Relaxed structures: amorphous SiO2/HfO2 with an oxide layer of 75% Mo and 25% Ga

Each slab has the added oxide between SiO2 below and HfO2 above. Learned potentials melted, quenched and relaxed it. DFT then relaxed only its middle, for up to 12 steps.

A slab (Ga2Hf24Mo6O117Si24), relaxed in r2SCAN:
173
Lattice="10.5 0 0 0 10.5 0 0 0 31" pbc="T T F"
O 3.78 10.468 5.473
O 1.109 0.936 5.551
O 6.567 9.819 5.731
O 9.047 0.356 5.762
O 8.426 7.992 5.89
Si 2.573 0.771 6.232
Si 8.095 9.594 6.264
Si 10.237 1.318 6.386
O 10.096 2.97 6.397
O 6.473 6.124 6.388
Si 5.128 10.182 6.397
O 3.135 2.263 6.571
O 8.878 5.301 6.635
Si 7.968 6.648 6.745
O 5.051 3.951 6.916
O 5.435 1.147 7.079
O 4.681 8.892 7.282
Si 4.541 2.48 7.367
Si 9.962 4.317 7.359
Si 5.628 5.337 7.539
O 0.673 5.413 7.638
O 2.347 10.496 7.668
O 10.433 0.871 7.941
O 8.275 9.634 7.876
O 4.578 6.407 8.147
O 2.32 7.533 8.057
O 7.896 7.128 8.315
Si 3.906 7.888 8.296
Si 0.96 6.769 8.532
O 10.276 7.886 8.52
O 6.603 4.826 8.738
Si 1.273 0.52 8.772
O 9.624 3.639 8.806
Si 8.754 8.41 8.828
O 4.354 2.448 8.973
O 1.83 1.85 9.485
O 2.737 4.296 9.811
O 4.073 8.473 9.808
Si 3.097 2.746 9.92
O 0.986 9.966 9.977
O 1.05 6.363 10.091
Si 6.928 5.117 10.263
O 8.445 8.952 10.311
Si 9.633 3.852 10.413
O 8.48 4.97 10.682
O 6.521 6.62 10.699
Si 1.955 5.221 10.927
O 9.09 2.458 11.091
O 0.513 4.243 11.106
O 6.064 4.033 11.151
O 3.198 6.378 11.165
Si 3.665 7.885 11.277
O 3.484 2.375 11.469
Si 1.116 9.664 11.564
O 2.437 8.793 11.887
Si 8.61 9.258 11.888
Si 6.386 7.111 12.23
O 10.218 9.046 12.171
O 1.323 0.581 12.349
O 4.983 7.945 12.277
O 8.245 0.314 12.365
Si 8.626 1.921 12.533
O 2.435 4.612 12.471
O 7.615 8.159 12.63
Si 3.264 3.297 12.767
Si 6.206 4.034 12.76
O 7.41 2.923 13.125
O 6.406 5.663 13.104
O 4.76 3.542 13.471
Si 0.984 1.456 13.635
O 9.955 2.002 13.551
O 2.296 2.47 13.892
O 10.238 4.715 14.378
O 4.14 6.826 14.619
O 1.075 0.514 15.005
O 2.508 4.851 15.243
O 7.876 5.845 15.162
O 2.888 8.875 15.477
Mo 0.597 4.903 15.788
O 1.345 6.812 15.821
O 3.431 1.12 16.046
Mo 3.291 6.496 15.995
Hf 3.255 3.175 16.241
Mo 2.134 10.181 16.245
O 1.058 3.285 16.378
Mo 8.128 6.559 16.64
O 9.287 7.904 16.568
O 4.374 5 16.712
O 6.708 7.912 16.741
O 5.211 2.664 17.094
O 9.883 5.582 17.106
O 0.834 9.384 17.216
O 4.237 7.55 17.293
Ga 4.361 1.151 17.848
Hf 0.467 7.491 17.832
Ga 5.713 4.252 17.949
O 5.712 10.182 17.933
O 3.059 10.211 18.001
O 7.226 5.63 18.05
O 2.066 6.257 18.083
Mo 5.627 8.441 18.07
O 2.935 2.725 18.154
O 7.48 3.137 18.38
O 9.605 7.435 19.423
O 6.712 7.86 19.424
O 4.699 4.741 19.498
O 9.527 1.554 19.618
O 1.536 8.225 19.608
O 4.208 8.218 19.727
O 4.304 1.079 19.802
O 9.495 4.508 19.812
O 1.661 1.08 19.928
Mo 8.338 2.864 19.87
Hf 2.72 6.439 19.986
O 1.977 4.563 20.103
Hf 8.073 6.181 20.149
Hf 2.744 9.879 20.078
Hf 2.812 2.74 20.15
O 7.033 1.935 20.748
O 7.216 4.389 20.676
Hf 0.043 8.175 21.266
Hf 5.514 0.914 21.42
Hf 0.13 1.039 21.35
Hf 0.329 4.552 21.385
Hf 5.408 4.768 21.38
O 1.285 6.48 21.442
Hf 5.489 8.183 21.36
O 6.562 9.787 21.383
O 6.594 6.524 21.545
O 1.336 9.769 21.557
O 1.349 2.783 21.671
O 4.285 2.936 21.711
O 4.041 6.343 21.705
O 9.329 2.874 21.81
O 9.268 6.394 21.791
O 4.004 9.854 21.787
O 9.379 9.851 21.767
O 10.454 4.614 23.449
O 5.204 1.119 23.456
O 10.451 1.118 23.451
O 5.203 4.62 23.457
O 5.207 8.115 23.455
O 10.453 8.116 23.451
O 7.924 1.119 23.644
O 7.926 4.622 23.644
O 7.928 8.119 23.645
O 2.678 1.121 23.653
O 2.677 4.622 23.651
O 2.676 8.123 23.653
Hf 3.792 2.873 23.942
Hf 9.041 2.87 23.931
Hf 3.79 6.373 23.943
Hf 9.042 6.37 23.932
Hf 3.792 9.871 23.944
Hf 9.041 9.871 23.933
Hf 1.205 1.12 25.037
Hf 6.458 1.118 25.039
Hf 1.204 4.618 25.037
Hf 6.46 4.62 25.038
Hf 1.203 8.119 25.038
Hf 6.46 8.117 25.039
O 5.165 2.873 25.414
O 10.411 2.871 25.405
O 5.164 6.375 25.413
O 10.411 6.37 25.406
O 5.166 9.869 25.413
O 10.412 9.87 25.406
O 2.353 2.87 25.465
O 7.605 2.87 25.457
O 2.35 6.37 25.466
O 7.608 6.368 25.462
O 2.352 9.871 25.468
O 7.607 9.869 25.46

A slab (Ga2Hf24Mo6O117Si24), relaxed in r2SCAN:
173
Lattice="10.5 0 0 0 10.5 0 0 0 30" pbc="T T F"
O 0.8 4.905 5.092
O 2.121 7.28 5.076
O 0.813 2.128 5.437
O 10.127 7.461 5.447
O 3.674 9.359 5.381
O 4.831 1.484 5.485
O 3.021 3.514 5.553
Si 0.868 6.426 5.66
O 6.137 9.443 5.716
Si 1.425 3.586 5.84
O 0.05 10.174 5.85
Si 3.241 7.932 6.048
Si 4.831 10.38 5.96
Si 4.372 2.923 6.241
O 5.405 4.219 6.226
O 4.287 6.705 6.232
Si 9.913 8.779 6.4
O 6.742 6.724 6.468
Si 0.687 0.964 6.587
O 8.355 8.876 6.63
Si 6.857 8.357 6.712
Si 5.452 5.758 6.839
O 2.126 0.716 7.33
O 1.055 6.288 7.278
O 1.073 3.748 7.416
O 2.691 8.242 7.565
O 4.603 10.493 7.552
O 10.264 1.556 7.811
O 4.023 2.496 7.784
O 0.096 8.623 7.863
Si 3.498 0.993 8.182
Si 1.317 7.613 8.168
O 6.269 8.581 8.198
O 5.309 5.519 8.446
Si 0.381 2.865 8.57
O 9.602 3.416 9.413
O 1.53 2.594 9.702
O 1.213 7.266 9.729
O 3.599 0.807 9.775
Si 6.258 8.504 9.797
Si 5.534 5.732 10.023
O 6.524 6.987 10.244
O 4.819 9.038 10.348
O 9.852 1.031 10.579
O 6.261 4.433 10.603
O 7.398 9.36 10.573
Si 9.447 2.601 10.824
O 4.195 6.099 10.842
Si 4.41 10.497 10.925
O 2.062 4.73 11.064
Si 1.585 3.225 11.211
Si 0.7 7.5 11.256
O 0.094 9.007 11.328
O 5.823 0.681 11.432
O 7.998 2.727 11.459
O 0.079 3.201 11.824
O 10.013 6.536 11.808
Si 10.063 10.46 11.784
Si 7.024 3.93 11.936
Si 2.971 5.809 11.854
Si 7.094 10.233 11.915
O 2.053 7.142 12.106
O 3.333 10.356 12.133
O 2.541 2.35 12.199
O 8.588 0.052 12.492
O 7.913 5.127 12.576
O 0.746 0.47 12.781
Si 2.305 0.871 12.861
O 5.963 3.291 12.934
Si 8.952 6.286 13.019
O 3.434 5.146 13.239
O 8.11 7.696 13.244
O 6.423 9.523 13.234
Ga 4.597 3.936 13.844
O 2.706 0.945 14.423
O 9.65 5.979 14.449
Mo 6.809 8.237 14.538
O 5.068 7.657 14.603
O 5.412 5.059 15.126
O 4.559 2.73 15.347
O 7.393 6.789 15.479
O 7.225 3.263 15.96
O 2.996 6.322 16.016
O 7.022 9.299 15.969
Mo 4.651 6.463 16.058
O 2.187 9.379 16.085
O 10.024 2.693 16.244
Mo 2.699 1.028 16.277
Hf 9.274 6.38 16.354
O 10.245 8.202 16.526
Mo 5.695 3.407 16.607
O 2.299 2.631 16.668
O 0.569 5.222 16.908
O 4.147 0.544 17.142
O 5.104 7.63 17.416
Mo 1.09 8.964 17.418
O 1.326 0.511 17.485
Mo 10.23 3.75 17.531
O 8.672 4.73 17.474
O 5.131 5.076 17.487
Ga 6.726 8.544 17.727
O 8.063 7.305 17.907
O 5.691 2.299 17.998
O 1.944 7.65 18.185
O 0.127 2.47 18.912
O 6.4 9.855 18.997
O 0.251 9.715 19.081
Hf 4.796 0.802 19.261
O 3.086 4.797 19.338
O 3.125 2.04 19.36
O 3.12 10.066 19.373
O 6.82 4.725 19.452
O 10.268 4.851 19.492
Hf 4.991 5.81 19.502
O 10.201 7.215 19.465
Hf 1.436 0.94 19.623
Hf 8.394 6.2 19.717
Hf 1.507 6.201 19.808
O 6.366 7.248 19.951
O 3.63 7.164 20.145
O 5.237 2.19 20.699
O 8.474 2.388 20.73
Hf 3.162 3.466 20.846
Hf 10.145 3.433 20.905
Hf 10.177 8.746 20.865
Hf 6.879 8.992 20.913
Hf 6.842 3.421 20.952
Hf 3.102 8.858 20.963
O 8.455 7.631 21.141
O 1.378 2.337 21.151
O 1.413 7.655 21.206
O 4.917 4.788 21.299
O 4.978 9.904 21.287
O 8.519 10.089 21.328
O 1.548 4.878 21.393
O 8.499 4.891 21.415
O 1.405 10.18 21.352
O 3.226 3.701 23.015
O 6.723 3.703 23.017
O 10.225 3.697 23.019
O 3.225 8.949 23.031
O 10.224 8.947 23.03
O 6.723 8.95 23.031
O 3.225 0.975 23.218
O 6.728 0.975 23.221
O 10.226 0.97 23.223
O 3.224 6.227 23.216
O 6.73 6.227 23.221
O 10.227 6.225 23.217
Hf 1.476 5.113 23.501
Hf 4.976 5.115 23.501
Hf 8.478 5.113 23.504
Hf 1.477 10.361 23.514
Hf 4.976 10.362 23.514
Hf 8.474 10.361 23.516
Hf 10.226 2.446 24.603
Hf 3.227 2.451 24.6
Hf 6.726 2.451 24.602
Hf 3.226 7.694 24.61
Hf 6.728 7.696 24.612
Hf 10.227 7.693 24.61
O 1.476 1.303 25.033
O 4.976 1.304 25.031
O 8.476 1.302 25.036
O 1.478 3.741 24.972
O 4.972 3.743 24.972
O 8.472 3.74 24.974
O 1.475 6.547 25.032
O 4.976 6.548 25.03
O 8.481 6.547 25.035
O 1.476 8.988 24.986
O 4.974 8.989 24.986
O 8.471 8.987 24.988

A slab (Ga2Hf24Mo6O117Si24), relaxed in r2SCAN:
173
Lattice="10.5 0 0 0 10.5 0 0 0 30" pbc="T T F"
O 8.537 1.519 5.142
O 7.318 6.586 5.244
O 7.627 9.33 5.178
O 8.149 4.062 5.417
O 9.685 7.836 5.374
O 0.241 3.421 5.485
O 1.026 5.926 5.648
Si 9.214 2.897 5.801
O 5.529 4.662 5.789
Si 8.112 7.9 5.808
Si 7.677 0.293 5.873
O 2.837 4.144 6.036
Si 7.079 5.138 5.978
Si 0.442 7.311 6.227
O 6.146 0.677 6.306
Si 1.261 4.443 6.286
O 1.574 8.473 6.493
Si 4.309 4.074 6.715
O 4.557 2.524 7.027
O 8.451 0.153 7.29
O 9.367 2.627 7.399
O 7.882 7.853 7.429
Si 5.653 1.527 7.625
O 7.405 5.312 7.57
O 10.353 6.924 7.678
O 3.285 7.091 7.79
O 0.984 4.418 7.905
Si 2.449 8.462 7.876
O 4.376 4.827 8.149
Si 8.473 1.536 8.159
O 7.002 2.208 8.229
O 3.362 9.729 8.224
Si 7.291 6.694 8.418
O 5.745 7.101 8.567
Si 4.351 6.326 8.725
O 5.169 0.727 8.918
Si 0.14 7.49 9.188
O 1.526 8.319 9.182
Si 3.723 0.256 9.41
O 9.054 0.926 9.549
Si 0.587 4.531 9.477
O 2.723 1.499 9.626
O 9.686 8.702 9.751
O 9.706 3.759 9.875
O 7.998 6.576 9.854
O 0.359 6.086 9.971
O 3.713 6.231 10.205
O 1.826 3.901 10.317
Si 9.609 10.184 10.431
Si 2.784 2.671 10.789
O 3.897 9.978 10.812
O 4.303 3.063 11.023
O 0.469 0.268 11.106
O 7.458 2.902 11.271
Si 8.927 3.547 11.307
O 6.184 5.468 11.422
Si 7.633 6.148 11.409
Ga 5.86 3.664 11.748
Si 3.54 6.588 11.737
O 8.669 9.978 11.724
O 8.761 5.077 11.933
O 1.958 7.064 12.025
O 2.053 2.043 12.139
O 4.521 7.789 12.116
Si 4.672 9.374 12.058
O 6.215 9.729 12.144
O 9.936 2.581 12.168
Si 0.566 1.415 12.266
O 7.702 7.512 12.311
Si 7.642 9.102 12.588
O 3.69 5.457 12.859
O 3.984 9.918 13.439
O 5.45 3.644 13.568
O 10.288 7.777 13.638
O 0.285 0.653 13.722
Mo 1.155 6.811 13.67
O 0.723 5.116 13.806
Si 4.402 4.699 14.107
O 7.961 9.523 14.136
Ga 9.1 0.366 14.403
O 2.723 7.729 14.431
O 8.388 2.122 14.507
O 2.61 0.782 15.028
O 3.161 4.19 15.003
Mo 3.1 9.425 14.959
O 5.109 5.857 15.154
O 7.119 4.438 15.505
O 0.755 2.601 15.562
Hf 1.432 4.51 15.828
Mo 8.309 3.265 15.861
O 1.063 6.559 15.874
O 1.308 9.359 15.898
Mo 1.101 0.938 16.042
O 9.807 0.488 16.209
O 4.21 9.291 16.2
O 9.674 4.296 16.579
O 6.207 7.787 16.592
O 8.949 7.932 16.654
Mo 5.802 5.702 16.872
O 5.087 4.162 17.209
Hf 0.379 7.896 17.17
O 7.434 10.318 17.265
O 7.834 2.449 17.353
Mo 7.488 8.581 17.458
O 1.899 1.009 17.625
O 2.174 4.354 17.571
O 7.402 5.638 17.768
O 4.578 6.389 18.142
O 1.681 8.493 18.536
O 10.277 6.23 18.589
O 9.823 9.662 18.623
Hf 8.764 0.861 18.709
O 9.995 2.541 18.738
Hf 9.081 4.477 18.692
O 4.79 2.371 18.768
Hf 3.68 4.305 18.864
O 4.322 9.648 18.962
Hf 3.4 0.994 19.169
O 7.141 8.443 19.218
Hf 3.426 7.709 19.413
O 2.461 2.876 19.716
O 2.601 5.829 19.745
O 7.626 3.725 19.808
O 7.142 0.771 19.881
Hf 0.585 9.435 20.298
O 1.847 0.561 20.361
Hf 0.687 2.393 20.388
Hf 6.053 2.672 20.35
Hf 0.759 6.3 20.417
Hf 5.839 9.642 20.353
O 10.292 4.383 20.586
O 9.839 0.786 20.708
O 4.739 4.162 20.698
O 4.705 0.858 20.843
O 4.79 7.952 20.823
O 9.944 7.825 20.85
O 2.014 7.985 20.858
O 0.635 2.573 22.478
O 5.882 2.578 22.457
O 0.633 6.078 22.481
O 5.88 6.082 22.46
O 0.634 9.58 22.479
O 5.88 9.589 22.456
O 3.353 2.58 22.661
O 8.607 2.575 22.665
O 3.351 6.082 22.657
O 8.608 6.079 22.668
O 3.351 9.581 22.659
O 8.607 9.578 22.663
Hf 4.47 0.831 22.94
Hf 4.469 4.332 22.941
Hf 4.468 7.833 22.938
Hf 9.725 0.827 22.96
Hf 9.722 4.327 22.962
Hf 9.723 7.829 22.962
Hf 7.13 2.576 24.046
Hf 7.13 6.08 24.047
Hf 7.131 9.58 24.044
Hf 1.889 2.578 24.06
Hf 1.889 6.079 24.06
Hf 1.889 9.579 24.061
O 0.594 0.831 24.437
O 5.838 0.836 24.416
O 0.592 4.329 24.437
O 5.837 4.333 24.414
O 0.594 7.83 24.437
O 5.838 7.838 24.41
O 3.038 0.828 24.477
O 8.28 0.826 24.479
O 3.037 4.331 24.475
O 8.276 4.326 24.478
O 3.038 7.829 24.476
O 8.278 7.83 24.48

A slab (Ga2Hf24Mo6O117Si24), relaxed in r2SCAN:
173
Lattice="10.5 0 0 0 10.5 0 0 0 30" pbc="T T F"
O 0.289 7.352 5.21
O 8.168 8.371 5.209
O 5.524 9.154 5.34
O 7.539 0.433 5.369
O 8.546 5.795 5.418
O 2.95 8.216 5.415
O 7.878 3.098 5.744
Si 9.219 7.242 5.743
Si 7.068 9.426 5.81
O 3.415 0.221 6.071
O 9.895 1.526 6.137
O 10.325 4.081 6.115
Si 1.636 7.568 6.137
Si 4.06 9.236 6.07
Si 8.265 1.59 6.246
Si 8.732 4.411 6.237
O 1.94 2.366 6.264
Si 0.412 2.685 6.68
O 2.099 6.208 6.91
Si 2.875 1.327 7.115
O 1.203 8.597 7.327
O 9.375 7.399 7.361
O 7.112 9.356 7.442
O 4.313 8.902 7.621
O 7.849 1.303 7.824
O 4.19 2.051 7.76
O 8.316 4.594 7.781
Si 10.303 8.498 8.124
O 9.588 9.929 8.074
O 1.874 0.763 8.305
O 0.317 2.795 8.309
O 5.764 4.244 8.31
O 3.12 4.274 8.335
Si 2.657 5.803 8.384
Si 8.041 10.284 8.41
Si 4.426 3.384 8.663
O 3.954 6.67 8.84
Si 7.251 4.398 8.975
Si 4.215 8.243 9.113
Si 0.945 1.675 9.316
O 1.509 5.968 9.473
O 10.448 8.061 9.658
O 5.634 8.474 9.844
O 7.567 3.1 9.91
O 7.55 10.218 9.921
O 7.419 5.671 9.991
O 10.385 0.737 10.091
O 4.608 2.919 10.179
O 3.134 8.764 10.269
O 1.752 2.462 10.482
Si 0.572 6.806 10.463
Si 6.205 9.718 10.682
O 5.112 0.391 10.779
O 9.937 5.777 10.914
Si 8.377 5.722 11.32
Si 4.935 1.885 11.368
Si 7.702 2.889 11.522
Si 9.863 0.577 11.623
O 2.921 4.427 11.682
O 1.412 7.423 11.706
Si 2.799 8.268 11.814
O 8.739 1.715 11.853
Si 2.329 2.878 11.922
O 9.292 9.569 11.923
O 6.281 2.354 12.112
O 8.131 4.333 12.131
O 8.093 7.102 12.114
O 3.977 7.135 12.156
O 6.674 9.288 12.162
O 3.63 1.972 12.324
Si 8.116 8.652 12.53
O 0.605 0.84 12.582
Mo 3.911 5.437 12.835
O 5.487 4.879 12.898
O 2.906 9.236 13.097
O 1.419 3.081 13.228
O 10.295 5.516 13.789
O 8.246 8.691 14.156
Mo 0.667 1.687 14.372
O 3.187 5.144 14.399
O 1.45 7.641 14.509
O 9.507 1.694 14.664
O 1.333 0.146 14.89
Mo 0.415 6.356 15.114
Mo 2.827 9.184 15.113
O 4.056 10.409 15.331
O 7.424 4.954 15.503
O 3.912 7.829 15.676
O 6.953 0.063 15.873
O 1.289 2.718 15.857
Mo 8.126 9.245 15.892
O 9.524 7.131 16.033
O 4.119 2.318 16.231
O 1.214 5.213 16.233
Hf 3.059 3.928 16.252
O 9.63 9.843 16.522
O 4.815 5.019 16.585
O 1.913 9.174 16.685
Mo 6.492 4.448 16.822
Hf 5.312 0.914 16.857
O 6.662 2.696 16.921
O 7.44 8.103 17.017
Ga 8.672 6.553 17.563
Ga 4.171 7.865 17.555
Hf 0.539 3.473 17.831
O 4.76 9.651 17.77
O 9.644 4.942 18.008
O 10.25 1.641 18.101
O 2.431 3.815 18.063
O 7.149 5.579 18.146
Hf 0.595 10.197 18.069
O 2.778 7.014 18.314
O 2.246 0.671 18.514
O 6.013 0.993 18.788
O 5.491 7.538 18.858
O 9.335 7.217 19.127
O 9.432 10.192 19.345
O 5.501 4.053 19.547
Hf 5.532 9.598 19.713
O 1.172 9.008 19.776
O 0.168 3.489 19.864
O 8.108 3.341 20.028
Hf 5.868 5.939 20.002
Hf 9.482 1.739 20.12
Hf 9.464 5.101 20.073
Hf 2.383 7.272 20.188
Hf 2.524 0.159 20.35
Hf 6.232 2.372 20.29
O 3.702 8.957 20.341
O 7.255 8.844 20.38
Hf 9.137 8.608 20.484
O 4.426 0.89 20.747
O 7.725 5.982 20.835
O 0.657 6.178 20.765
O 4.058 6.193 20.817
O 0.71 0.929 20.878
O 7.685 1.007 20.871
O 2.44 2.277 22.444
O 5.937 2.273 22.442
O 9.44 2.271 22.442
O 2.433 7.525 22.438
O 5.939 7.522 22.44
O 9.442 7.522 22.44
O 2.438 4.998 22.633
O 5.94 4.997 22.634
O 9.439 4.994 22.629
O 5.939 10.247 22.632
O 9.439 10.246 22.631
O 2.44 10.25 22.634
Hf 0.69 0.867 22.925
Hf 4.19 0.867 22.926
Hf 7.69 0.864 22.924
Hf 0.688 6.116 22.922
Hf 4.189 6.114 22.921
Hf 7.691 6.113 22.922
Hf 2.438 3.531 24.026
Hf 5.939 3.529 24.025
Hf 9.439 3.53 24.024
Hf 2.437 8.779 24.022
Hf 5.938 8.779 24.022
Hf 9.439 8.778 24.023
O 0.689 2.239 24.397
O 4.19 2.24 24.398
O 7.689 2.238 24.394
O 0.688 7.488 24.396
O 4.185 7.489 24.389
O 7.691 7.488 24.392
O 0.687 4.68 24.451
O 4.188 4.681 24.451
O 7.69 4.68 24.452
O 0.688 9.93 24.452
O 4.189 9.929 24.451
O 7.688 9.929 24.451

A slab (Ga2Hf24Mo6O117Si24), relaxed in r2SCAN:
173
Lattice="10.5 0 0 0 10.5 0 0 0 30" pbc="T T F"
O 8.62 4.161 5.046
O 5.714 4.137 5.238
O 0.747 5.16 5.204
O 2.702 7.331 5.331
O 5.277 7.773 5.518
O 3.892 2.138 5.666
Si 7.195 4.681 5.716
O 7.341 6.293 5.655
O 3.81 9.864 5.843
Si 10.064 4.243 5.866
Si 2.022 5.938 5.921
O 3.202 4.806 5.954
Si 4.367 3.67 6.089
Si 3.845 8.242 6.086
O 0.061 2.708 6.215
O 7.486 8.92 6.304
Si 6.628 7.547 6.372
O 9.301 0.423 6.484
Si 3.911 0.792 6.624
Si 8.727 9.537 7.135
O 9.757 8.275 7.217
Si 9.943 1.676 7.339
O 7.202 4.192 7.254
O 9.688 4.899 7.317
O 1.394 6.51 7.303
O 2.667 0.768 7.635
O 5.21 1.019 7.62
O 4.679 3.568 7.678
O 3.847 7.892 7.69
O 6.277 7.185 7.939
Si 0.535 7.675 8.024
Si 8.517 4.153 8.174
O 8.979 2.593 8.291
O 1.433 8.998 8.268
O 0.371 0.977 8.47
Si 5.148 2.332 8.607
O 8.257 10.079 8.586
Si 1.675 0.043 8.672
Si 4.896 7.31 8.796
O 6.525 2.621 9.421
O 0.033 6.991 9.399
O 8.216 4.996 9.496
O 4.41 5.893 9.471
O 4.037 2.117 9.77
O 4.999 8.328 10.057
O 2.199 0.004 10.188
Si 8.405 10.043 10.173
O 2.033 5.671 10.583
O 7.654 8.67 10.568
O 9.936 9.809 10.67
Si 0.593 6.345 10.772
O 7.826 0.886 10.897
Si 7.016 2.294 10.947
Si 3.615 5.565 10.873
Si 8.474 5.005 11.084
O 10.068 5.2 11.303
Si 4.124 2.469 11.351
O 3.892 4.082 11.484
O 7.905 3.538 11.56
Si 4.734 8.201 11.668
O 5.658 2.151 11.839
O 7.765 6.29 11.807
O 0.691 7.602 11.789
Si 2.524 10.469 11.771
O 4.066 6.731 11.919
Si 7.658 7.92 11.994
Si 10.436 9.019 12.007
O 3.073 1.485 12.131
O 3.726 9.404 12.06
O 6.14 8.235 12.534
O 1.139 10.009 12.56
O 8.993 8.574 12.758
O 0.239 4.109 13.91
O 2.574 5.487 14.381
O 3.333 9.64 14.844
O 9.06 2.142 15.054
Mo 9.849 3.768 15.28
O 5.256 5.226 15.29
O 7.317 0.117 15.427
O 8.46 4.934 15.448
Mo 3.498 5.201 15.741
O 3.181 3.399 15.957
Ga 6.787 4.745 16.231
O 3.198 7.153 16.316
O 0.034 8.51 16.264
Mo 3.592 8.927 16.34
Mo 7.877 1.367 16.384
O 6.897 2.917 16.452
O 5.364 8.826 16.625
O 0.426 3.476 16.679
O 7.836 7.806 16.691
Mo 9.478 7.786 17.366
O 9.162 0.907 17.57
O 10.03 6.098 17.631
O 2.945 10.046 17.59
O 2.903 5.091 17.654
O 6.451 5.743 17.716
Ga 6.2 7.623 17.736
Hf 2.225 3.156 17.753
O 6.492 0.797 17.861
O 3.68 2.269 18.877
O 9.42 8.866 18.877
O 1.184 1.634 18.981
O 4.753 7.201 19.109
O 6.92 8.878 19.083
O 1.282 4.215 19.334
Hf 10.111 0.315 19.45
Mo 6.458 0.14 19.47
O 8.236 4.029 19.488
O 8.284 6.634 19.474
O 1.269 6.77 19.496
O 1.262 9.64 19.532
Hf 2.845 0.385 19.597
O 4.779 4.565 19.605
Hf 3.067 5.757 19.647
O 4.701 10.047 19.62
Hf 10.048 5.596 19.735
Hf 6.628 5.434 19.802
O 8.146 0.742 19.957
O 6.106 1.738 20.587
Hf 4.508 3.007 20.833
O 10.024 1.797 20.935
Hf 8.116 2.698 20.94
Hf 1.182 2.942 20.932
Hf 8.266 8.179 20.86
Hf 4.804 8.288 20.903
Hf 1.244 8.197 20.951
O 3.128 7.11 21.144
O 2.862 1.751 21.183
O 6.45 6.977 21.157
O 9.983 7.031 21.212
O 2.896 4.373 21.313
O 2.978 9.58 21.35
O 9.904 9.58 21.308
O 6.511 4.112 21.402
O 10.053 4.305 21.363
O 6.545 9.578 21.389
O 1.219 3.145 23.013
O 8.226 3.145 23.013
O 4.717 3.15 23.01
O 1.222 8.394 23.021
O 4.721 8.399 23.018
O 8.23 8.394 23.021
O 1.218 0.422 23.216
O 4.719 0.424 23.21
O 8.222 0.421 23.215
O 1.22 5.673 23.214
O 4.722 5.677 23.206
O 8.223 5.673 23.21
Hf 2.971 4.562 23.494
Hf 6.471 4.563 23.494
Hf 9.972 4.56 23.498
Hf 2.968 9.811 23.503
Hf 6.47 9.811 23.502
Hf 9.971 9.809 23.507
Hf 1.219 1.9 24.601
Hf 4.718 1.9 24.595
Hf 8.22 1.897 24.599
Hf 1.222 7.145 24.605
Hf 4.723 7.147 24.6
Hf 8.224 7.144 24.604
O 2.97 0.754 25.025
O 6.467 0.754 25.023
O 9.968 0.752 25.029
O 2.968 3.195 24.969
O 6.468 3.194 24.965
O 9.969 3.193 24.974
O 2.975 6 25.022
O 6.472 6 25.021
O 9.971 5.998 25.026
O 2.97 8.443 24.977
O 6.473 8.442 24.974
O 9.975 8.441 24.983
